Relaxed point defects in Hg4BeSe5 (I-4)

Each is one defect in a periodic cell, named by the atoms that it adds and removes. Nearby atoms may have rearranged, and its site needn't be the most stable one. Unless it was free, the lattice is the bulk crystal's, which may come from another functional.

One interstitial Cu atom (Be5CuHg20Se25), relaxed in r2SCAN+rVV10 with the lattice free:
51
Lattice="0.0093 -9.3776 0 9.3715 -0.0094 -0.0085 14.0296 14.0526 14.9796" pbc="T T T"
Hg 7.35 -5.667 0.027
Hg 5.467 -2.109 -0.005
Be 0.091 -9.297 0.076
Se 7.762 -0.798 1.29
Se 1.749 0.864 1.312
Se 9.364 -4.672 1.46
Se 5.472 -6.355 1.776
Se 3.836 -2.988 1.801
Be 4.679 -4.669 3.026
Hg 12.074 -0.87 3.04
Hg 6.684 0.922 2.978
Hg 10.284 2.74 2.983
Hg 8.461 -2.852 3.109
Se 6.333 -3.885 4.316
Se 12.338 3.942 4.264
Se 4.7 0.047 4.512
Se 10.147 -1.639 4.719
Se 8.558 1.722 4.714
Hg 11.344 -3.695 5.998
Hg 14.964 -1.964 5.992
Be 9.341 0.046 5.976
Hg 13.086 2.042 5.95
Hg 7.333 3.709 6.025
Se 7.657 -0.743 7.234
Se 11.048 0.815 7.213
Se 9.347 4.706 7.459
Se 14.81 3.003 7.725
Se 13.233 6.405 7.725
Hg 10.347 2.731 8.92
Hg 8.39 6.701 8.903
Hg 12.117 -0.859 8.962
Hg 15.996 0.918 9
Be 14.047 4.714 8.958
Se 12.378 3.903 10.234
Se 15.742 5.472 10.213
Se 13.999 9.471 10.54
Se 10.104 7.801 10.627
Se 17.978 1.68 10.653
Hg 11.183 5.717 11.731
Hg 14.968 7.39 11.84
Hg 16.634 3.588 11.867
Be 18.693 9.402 11.985
Hg 13.044 2.092 12.087
Se 16.998 8.601 13.213
Se 20.392 10.135 13.253
Se 18.632 4.705 13.485
Se 13.287 6.388 13.75
Se 14.856 12.429 13.761
Cu 20.917 4.745 14.17
Hg 17.79 6.767 14.965
Hg 16.027 10.323 14.967

One interstitial He atom (Be7HeHg28Se35), relaxed in r2SCAN+rVV10 with the lattice free:
71
Lattice="0 -9.3344 0 9.3344 0 0 -14.0016 14.0016 20.8914" pbc="T T T"
Hg 7.359 -5.553 0.048
Hg 1.991 -3.764 0.048
Be 0.008 0.009 0.032
Se 7.651 -0.77 1.277
Se 1.699 0.788 1.277
Se 0.008 -4.658 1.548
Se 5.462 -6.334 1.741
Se 3.888 -2.982 1.741
Hg 0.958 -6.67 2.999
Be 4.675 -4.658 3.003
Hg -0.942 -2.646 2.999
Hg 2.689 -0.944 3.014
Hg 6.661 0.962 3.014
Se 2.997 -5.451 4.26
Se 6.353 -3.865 4.26
Se 4.675 0.009 4.49
Se 0.798 -1.671 4.732
Se -0.782 1.689 4.732
Hg 1.992 -3.728 5.992
Hg -3.729 -1.975 5.978
Be 0.008 0.009 5.985
Hg 3.745 1.993 5.978
Hg -1.976 3.746 5.992
Se -1.672 -0.781 7.238
Se 1.688 0.799 7.238
Se 0.008 4.676 7.48
Se 3.882 -2.98 7.711
Se -3.866 2.998 7.711
Hg -0.945 -2.672 8.957
Hg 2.663 -0.941 8.972
Hg -2.647 0.959 8.972
Hg 0.961 2.69 8.957
Be -4.659 4.676 8.968
Se -6.335 3.889 10.23
Se -2.983 5.463 10.23
Se -4.659 0.009 10.422
Se 0.787 -1.682 10.694
Se -0.771 1.7 10.694
Be 0.008 0.009 11.939
Hg -5.554 1.993 11.923
Hg -3.765 7.36 11.923
Hg -1.965 3.753 11.973
Hg -7.353 5.6 11.973
Se -7.601 0.733 13.176
Se -1.718 8.619 13.176
Se 0.008 4.676 13.456
Se -3.871 3.002 13.682
Se -5.448 6.35 13.682
Hg -8.301 2.621 14.84
Hg -1.018 6.732 14.84
Hg -2.657 0.999 14.998
Be -4.659 4.676 14.956
Hg -6.662 8.354 14.998
Se -6.362 3.933 16.203
Se -2.956 5.42 16.203
He -9.326 4.676 16.431
Se -4.659 9.343 16.431
Se -8.583 7.641 16.659
Se -10.07 11.046 16.659
Hg -3.67 7.341 17.865
Be -9.326 9.343 17.907
Hg -5.649 11.346 17.865
Hg -11.382 3.65 18.022
Hg -7.271 5.702 18.022
Se -11 8.555 19.18
Se -7.653 10.132 19.18
Se -9.326 4.676 19.406
Se -5.383 6.402 19.686
Se -3.935 12.285 19.686
Hg -10.25 6.65 20.889
Hg -8.403 12.037 20.889

One interstitial O atom (Be7Hg28OSe35), relaxed in r2SCAN+rVV10 with the lattice free:
71
Lattice="0.03 -9.3689 0.0353 9.3476 -0.0299 0.0132 -14.037 14.0198 20.7924" pbc="T T T"
Hg 3.811 -7.654 0.049
Hg 2.155 -4.118 0.074
Hg 7.3 -5.538 0.314
Se 7.652 -0.876 1.229
Se 1.659 0.704 1.27
Se 0.072 -4.734 1.608
Se 3.931 -3.08 1.746
Se 5.412 -6.495 1.823
Hg 0.962 -6.796 3.044
Be 4.675 -4.754 3.037
Hg -0.95 -2.661 2.973
Hg 2.68 -1.025 2.969
Hg 6.668 0.796 3.016
Se 2.993 -5.535 4.289
Se 6.391 -3.984 4.255
Se 4.656 -0.094 4.484
Se 0.8 -1.743 4.723
Se -0.82 1.618 4.724
Hg -3.735 -2.061 5.935
Hg 3.73 1.926 5.937
Hg 1.964 -3.803 6.003
Be -0.006 -0.06 5.967
Hg -2.003 3.711 5.97
Se -1.694 -0.85 7.212
Se 1.679 0.73 7.213
Se -0.018 4.608 7.465
Se 3.889 -3.07 7.697
Se -3.903 2.953 7.669
Hg -0.938 -2.732 8.919
Hg 2.683 -1.012 8.933
Hg -2.702 0.889 8.93
Hg 0.964 2.612 8.943
Be -4.699 4.645 8.91
Se -6.372 3.877 10.186
Se -3.021 5.454 10.159
Se -4.716 0.015 10.416
Se -0.815 1.639 10.636
Se 0.792 -1.74 10.659
Hg -3.835 7.376 11.813
Be -0.011 -0.042 11.887
Hg -5.602 2.022 11.943
Hg -1.963 3.754 11.87
Hg -7.435 5.606 11.902
Se -7.683 0.798 13.122
Se -1.739 8.535 13.08
Se 0.002 4.57 13.435
Se -3.848 3.014 13.623
Se -5.481 6.307 13.595
Hg -1.192 6.53 14.737
Hg -2.527 0.977 14.837
Hg -6.688 8.366 14.759
Be -4.702 4.643 14.904
Hg -8.38 2.585 14.956
Se -4.749 9.559 16.119
Se -6.384 3.882 16.187
Se -3.103 5.475 16.232
Se -8.733 7.754 16.336
Se -10.19 11.081 16.654
Hg -7.581 5.799 17.596
Hg -3.743 7.729 17.623
Be -9.371 9.326 17.788
Hg -5.603 11.422 17.888
Hg -11.498 3.808 17.992
Se -7.611 9.982 19.041
Se -10.935 8.318 19.05
Se -5.684 6.762 19.21
Se -9.265 4.53 19.256
O -4.91 5.196 19.488
Se -13.12 11.977 19.661
Hg -8.386 11.883 20.727
Be -4.622 13.782 20.695

One interstitial B atom (BBe7Hg28Se35), relaxed in r2SCAN+rVV10 with the lattice free:
71
Lattice="0.0535 -9.3607 0.1208 9.2856 -0.0533 0.0925 -13.8029 13.8529 20.6338" pbc="T T T"
Hg 5.793 -2.491 0.232
Hg 2.201 -4.098 0.263
Se 7.815 -1.019 1.235
Se 1.715 0.727 1.344
Se 0.042 -4.814 1.544
Se 5.541 -6.585 1.805
Se 3.975 -3.16 1.963
Hg 6.783 0.786 2.916
Hg -0.825 -2.752 3.007
Be 4.784 -4.893 3.122
Hg 2.729 -0.943 3.089
Hg 1.015 -6.646 3.155
Se 3.143 -5.678 4.412
Se 6.472 -4.115 4.364
Se 4.823 -0.182 4.477
Se -0.717 1.525 4.678
Se 0.897 -1.856 4.771
Hg -3.649 -2.152 5.912
Hg -1.884 3.595 5.939
Be 0.08 -0.148 5.965
Hg 3.862 1.759 6
Hg 2.109 -3.912 6.08
Se -1.649 -0.852 7.196
Se 1.762 0.616 7.219
Se 0.048 4.592 7.438
Se -3.785 2.909 7.655
Se 3.958 -3.122 7.82
Hg 1.033 2.563 8.839
Hg -0.975 -2.73 8.91
Be -4.599 4.611 8.881
Hg -2.587 0.877 8.99
Hg 2.744 -1.052 9.058
Se -6.269 3.769 10.114
Se -2.959 5.424 10.172
Se -4.606 -0.004 10.457
Se 0.751 -1.725 10.685
Se -0.688 1.668 10.654
Hg -7.591 5.503 11.579
Hg -1.983 3.688 11.905
Hg -3.767 7.37 11.857
Be 0.042 0.003 11.952
Hg -5.59 1.961 11.987
Se -1.698 8.649 13.082
Se -7.617 0.763 13.252
Se -5.675 6.257 13.301
Se 0.023 4.451 13.503
Se -3.821 2.965 13.677
Hg -0.697 6.714 14.546
Be -4.734 4.761 14.66
Hg -6.506 8.305 14.746
Hg -2.526 0.972 15.073
Hg -8.361 2.552 15.094
Se -3.262 6.16 15.522
Se -6.225 3.846 16.133
Se -4.628 9.357 16.331
Se -8.443 7.558 16.495
Hg -2.154 4.551 17.047
Se -10.056 10.96 16.951
Hg -5.085 11.57 17.69
Hg -7.494 5.464 17.827
Hg -3.84 7.43 17.932
Be -9.087 9.135 17.947
B -10.683 3.171 18.317
Se -7.207 9.808 18.957
Se -10.745 8.119 19.055
Se -9.139 3.966 19.415
Se -12.429 12.003 19.394
Se -5.242 5.853 19.477
Be -13.536 13.707 20.571
Hg -9.987 6.172 20.71
Hg -6.389 7.972 20.678
